Relaxed structures: I41/a CaZnF4(101) on I-42d CuGaS2(101)

1 cell of CaZnF4(101) on 1 of CuGaS2(101), with [010] along [010]; the film is strained by +1.3% and −3.1% in the plane and +1.0% along its normal. The learned potential PET-MAD placed the film on the substrate, for up to three pairs of terminations. DFT then relaxed up to 6 Å on each side of the interface, with the rest of the substrate held and the rest of the film rigid, and the same atoms of each slab alone.

The interface (8 Ca, 10 Cu, 32 F, 10 Ga, 20 S and 8 Zn atoms), relaxed in r2SCAN+rVV10:
88
Lattice="5.3055 0 0 2.6528 5.8653 0 0 0 56" pbc="T T F"
S 3.659 1.563 6.806
Cu 5.232 0.267 7.36
Cu 5.001 2.854 8.012
S 4.074 4.95 8.312
Ga 2.738 0.956 8.763
S 1.361 2.685 9.469
Ga 2.645 4.486 10.058
S 3.971 0.38 10.642
Cu 5.306 2.138 11.22
S 3.982 3.899 11.819
Cu 5.306 5.665 12.41
S 1.326 1.565 13
Ga 2.653 3.332 13.593
S 6.629 5.098 14.185
Ga 5.306 0.999 14.776
S 3.979 2.767 15.37
Cu 5.306 4.532 15.959
S 1.329 0.433 16.551
Cu 2.653 2.199 17.142
S 6.632 3.964 17.732
Ga 2.653 5.732 18.325
S 3.977 1.633 18.917
Ga 5.306 3.399 19.508
S 3.979 5.166 20.102
Cu 2.653 1.066 20.691
S 1.329 2.832 21.283
Cu 2.653 4.599 21.874
S 3.979 0.499 22.463
Ga 5.306 2.266 23.057
S 3.977 4.032 23.649
Ga 5.31 5.796 24.244
S 1.329 1.694 24.837
Cu 2.617 3.495 25.405
S 6.609 5.247 26.043
Cu 5.363 1.084 26.635
S 4.036 2.893 27.09
Ga 5.295 4.646 27.841
S 1.308 0.563 28.484
Ga 2.678 2.361 28.802
S 6.73 4.095 29.491
F 3.843 1.813 30.125
Zn 5.299 0.359 30.617
F 3.791 4.762 31.453
F 1.055 1.561 31.785
F 6.658 5.657 32.011
Ca 2.076 3.53 32.305
Ca 2.112 0.035 33.264
F 3.313 1.998 33.297
F 5.691 3.807 33.758
F 3.084 4.512 34.141
Zn 4.644 2.417 34.6
F 0.8 1.198 34.885
F 3.339 0.249 35.295
Zn 7.364 4.84 35.728
F 3.696 2.78 36.216
F 6.337 3.416 36.527
Ca 2.003 1.366 36.93
F 3.369 5.308 37.058
F 5.957 5.659 38.003
Ca 4.67 3.736 38.133
F 5.641 1.687 38.536
F 2.976 2.324 38.846
Zn 4.63 0.244 39.333
F 3.369 4.835 39.76
F 5.957 3.938 40.076
Zn 2.042 2.663 40.503
F 3.696 0.585 40.989
F 1.031 1.221 41.3
Ca 4.655 5.037 41.703
F 3.369 3.114 41.831
F 5.957 3.465 42.776
Ca 4.67 1.542 42.906
F 2.989 5.358 43.309
F 2.976 0.129 43.619
Zn 1.903 3.955 44.206
F 3.299 2.635 44.459
F 5.862 1.695 44.905
Zn 1.764 0.172 45.121
F 5.889 4.316 45.672
F 3.181 4.75 45.884
Ca 4.424 2.703 46.477
F 2.878 0.948 46.577
F 5.541 0.907 47.559
Ca 6.813 5.089 47.722
F 2.958 3.305 48.087
F 5.748 3.246 48.306
Zn 1.806 1.748 48.352
F 2.827 0.393 49.153

The strained slab of I41/a CaZnF4(101) alone (8 Ca, 32 F and 8 Zn atoms), relaxed in r2SCAN+rVV10:
48
Lattice="5.3055 0 0 2.6528 5.8653 0 0 0 32" pbc="T T F"
F 3.86 2.568 6.784
Zn 4.888 1.21 7.565
F 3.585 5.581 7.627
F 6.375 5.537 7.825
Ca 2.515 3.742 8.206
F 1.14 2.059 8.361
F 3.8 2.022 9.342
Ca 2.264 0.264 9.449
F 6.151 4.083 10.021
F 3.448 4.523 10.242
Zn 4.925 2.786 10.79
F 0.83 1.268 11.015
F 3.403 0.337 11.454
Zn 7.447 4.886 11.723
F 3.726 2.841 12.297
F 6.367 3.478 12.608
Ca 2.033 1.428 13.011
F 3.399 5.37 13.14
F 5.987 5.721 14.084
Ca 4.7 3.798 14.214
F 5.671 1.749 14.618
F 3.006 2.385 14.928
Zn 4.66 0.306 15.414
F 3.399 4.897 15.841
F 5.987 4 16.157
Zn 2.072 2.725 16.584
F 3.726 0.646 17.07
F 1.061 1.283 17.381
Ca 4.685 5.098 17.784
F 3.399 3.175 17.913
F 5.987 3.526 18.858
Ca 4.7 1.603 18.987
F 3.019 5.419 19.391
F 3.006 0.19 19.701
Zn 1.933 4.017 20.288
F 3.329 2.696 20.541
F 5.892 1.756 20.986
Zn 1.794 0.234 21.202
F 5.919 4.378 21.753
F 3.211 4.811 21.966
Ca 4.454 2.764 22.558
F 2.909 1.01 22.659
F 5.571 0.969 23.64
Ca 6.843 5.151 23.803
F 2.988 3.366 24.169
Zn 1.836 1.81 24.433
F 5.778 3.308 24.388
F 2.857 0.455 25.234

The interface (8 Ca, 10 Cu, 32 F, 10 Ga, 20 S and 8 Zn atoms), relaxed in r2SCAN+rVV10:
88
Lattice="5.3055 0 0 2.6528 5.8653 0 0 0 56" pbc="T T F"
S 3.98 5.031 6.884
S 1.266 2.735 7.871
Ga 2.272 0.771 8.009
Ga 2.645 4.394 8.563
S 4.054 0.371 9.292
Cu 5.404 2.175 9.752
S 3.967 3.873 10.394
Cu 5.272 5.646 10.975
S 1.327 1.569 11.586
Ga 2.653 3.332 12.176
S 6.629 5.098 12.767
Ga 5.306 0.999 13.359
S 3.979 2.767 13.952
Cu 5.306 4.532 14.542
S 1.329 0.433 15.133
Cu 2.653 2.199 15.725
S 6.632 3.964 16.314
Ga 2.653 5.732 16.907
S 3.977 1.633 17.499
Ga 5.306 3.399 18.09
S 3.979 5.166 18.684
Cu 2.653 1.066 19.273
S 1.329 2.832 19.865
Cu 2.653 4.599 20.456
S 3.979 0.499 21.046
Ga 5.306 2.266 21.639
S 3.977 4.032 22.231
Ga 5.306 5.798 22.822
S 1.326 1.701 23.416
Cu 2.653 3.466 24.005
S 6.64 5.228 24.6
Cu 5.285 1.143 25.172
S 3.983 2.919 25.774
Ga 5.324 4.665 26.389
S 1.35 0.579 26.912
Ga 2.668 2.328 27.547
S 6.655 4.112 28.205
Cu 5.213 0.091 28.5
S 3.921 1.73 29.295
Cu 5.268 3.453 29.715
F 1.086 0.032 30.447
Zn 2.605 1.07 31.027
F 4.774 3.745 31.621
F 1.906 2.722 31.782
F 4.125 0.743 32.248
Ca 2.826 4.727 32.21
F 1.528 0.466 33.122
Ca 5.475 2.397 33.314
F 6.504 4.409 33.844
F 3.819 3.8 34.102
Zn 2.798 0.01 34.531
F 4.226 1.254 34.955
F 1.517 2.097 35.247
Zn 2.863 3.405 35.723
F 4.542 5.494 36.192
F 7.182 4.857 36.502
Ca 5.501 1.042 36.906
F 4.215 2.965 37.034
F 1.497 2.614 37.979
Ca 5.516 4.537 38.108
F 3.834 0.721 38.512
F 1.169 0.084 38.822
Zn 2.823 2.163 39.309
F 4.214 3.438 39.736
F 6.803 4.335 40.051
Zn 2.888 5.61 40.479
F 1.889 1.823 40.965
F 4.529 1.187 41.275
Ca 5.501 3.237 41.679
F 4.215 5.16 41.807
F 6.802 4.809 42.752
Ca 2.863 0.866 42.882
F 3.834 2.916 43.285
F 1.169 2.279 43.595
Zn 2.748 4.318 44.182
F 4.144 5.639 44.435
F 4.055 0.713 44.88
Zn 5.263 2.236 45.097
F 6.734 3.957 45.648
F 4.027 3.523 45.86
Ca 5.269 5.571 46.453
F 1.071 1.46 46.553
F 3.734 1.501 47.535
Ca 2.353 3.184 47.698
F 3.803 4.968 48.063
Zn 5.304 0.659 48.328
F 6.594 5.027 48.282
F 1.02 2.015 49.129

The interface (8 Ca, 10 Cu, 32 F, 10 Ga, 20 S and 8 Zn atoms), relaxed in r2SCAN+rVV10:
88
Lattice="5.3055 0 0 2.6528 5.8653 0 0 0 56" pbc="T T F"
S 3.659 1.563 6.668
Cu 5.232 0.267 7.222
Cu 5.001 2.854 7.874
S 4.074 4.95 8.174
Ga 2.738 0.956 8.625
S 1.361 2.685 9.331
Ga 2.645 4.486 9.92
S 3.971 0.38 10.505
Cu 5.306 2.138 11.082
S 3.982 3.899 11.681
Cu 5.306 5.665 12.273
S 1.326 1.565 12.862
Ga 2.653 3.332 13.456
S 6.629 5.098 14.047
Ga 5.306 0.999 14.639
S 3.979 2.767 15.232
Cu 5.306 4.532 15.822
S 1.329 0.433 16.413
Cu 2.653 2.199 17.005
S 6.632 3.964 17.594
Ga 2.653 5.732 18.188
S 3.977 1.633 18.779
Ga 5.306 3.399 19.371
S 3.979 5.166 19.964
Cu 2.653 1.066 20.554
S 1.329 2.832 21.145
Cu 2.653 4.599 21.737
S 3.979 0.499 22.326
Ga 5.306 2.266 22.92
S 3.977 4.032 23.511
Ga 5.303 5.801 24.095
S 1.311 1.678 24.718
Cu 2.682 3.419 25.301
S 6.643 5.2 25.837
Cu 5.334 1.061 26.529
S 3.982 2.826 27.096
Ga 5.303 4.665 27.589
S 1.283 0.446 28.36
Ga 2.458 2.312 28.731
S 6.628 4.138 29.328
F 3.213 2.209 30.502
Ca 4.407 4.137 31.101
F 0.559 0.201 31.563
F 5.76 5.71 31.957
Zn 1.883 1.445 32.339
F 5.899 2.914 32.402
F 3.282 3.891 32.982
Zn 7.291 5.375 33.146
F 3.053 1.508 33.893
F 0.471 0.8 34.128
Ca 4.781 2.869 34.555
F 6.097 4.769 34.584
F 3.549 4.401 35.682
Ca 2.145 0.452 35.768
F 1.165 2.503 36.15
F 3.831 1.867 36.46
Zn 2.177 3.946 36.946
F 6.091 5.22 37.373
F 0.85 0.252 37.689
Zn 4.764 1.527 38.117
F 3.11 3.605 38.603
F 5.775 2.969 38.913
Ca 4.804 5.019 39.317
F 3.437 1.077 39.445
F 0.85 0.726 40.39
Ca 2.137 2.649 40.52
F 6.471 4.698 40.923
F 3.831 4.062 41.233
Zn 4.83 0.276 41.719
F 3.438 1.55 42.147
F 6.155 2.447 42.462
Zn 4.764 3.722 42.89
F 3.11 5.8 43.376
F 5.775 5.164 43.686
Ca 2.146 1.352 44.09
F 3.348 3.277 44.091
F 6.193 2.898 45.302
Ca 7.464 4.812 45.254
F 3.829 1.002 45.66
F 1.176 0.377 46.098
Zn 4.991 2.173 46.693
F 3.679 3.667 46.7
F 6.44 4.836 47.415
Zn 2.292 0.284 47.712
F 1.006 2.049 48.129
F 3.604 1.6 48.368
Ca 2.576 3.605 48.557
F 4.071 5.12 49.096

The strained slab of I41/a CaZnF4(101) alone (8 Ca, 32 F and 8 Zn atoms), relaxed in r2SCAN+rVV10:
48
Lattice="5.3055 0 0 2.6528 5.8653 0 0 0 32" pbc="T T F"
F 2.861 2.411 6.822
Ca 4.351 3.93 7.36
F 0.673 0.071 7.548
F 5.923 5.483 7.788
Zn 1.985 1.385 8.207
F 5.794 2.697 8.503
F 3.249 3.869 9.219
Zn 7.245 5.364 9.225
F 3.108 1.289 9.817
F 0.452 0.668 10.253
F 6.043 4.634 10.617
Ca 4.774 2.724 10.663
Ca 2.133 0.317 11.828
F 3.581 4.256 11.825
F 1.156 2.368 12.232
F 3.821 1.732 12.542
Zn 2.167 3.811 13.028
F 6.081 5.086 13.455
F 0.84 0.117 13.771
Zn 4.755 1.392 14.198
F 3.101 3.471 14.684
F 5.766 2.834 14.995
Ca 4.794 4.884 15.399
F 3.428 0.942 15.527
F 0.84 0.591 16.471
Ca 2.127 2.514 16.601
F 6.461 4.563 17.005
F 3.821 3.927 17.315
Zn 4.82 0.141 17.801
F 3.428 1.415 18.228
F 6.145 2.312 18.544
Zn 4.755 3.587 18.971
F 3.101 5.665 19.458
F 5.766 5.029 19.768
Ca 2.136 1.217 20.171
F 3.338 3.142 20.172
Ca 2.149 4.677 21.335
F 6.184 2.764 21.384
F 3.82 0.868 21.742
F 1.166 0.243 22.18
Zn 4.981 2.038 22.775
F 3.669 3.532 22.782
F 6.43 4.701 23.497
Zn 2.283 0.15 23.793
F 0.997 1.915 24.21
F 3.594 1.465 24.449
Ca 2.567 3.47 24.639
F 4.061 4.985 25.178
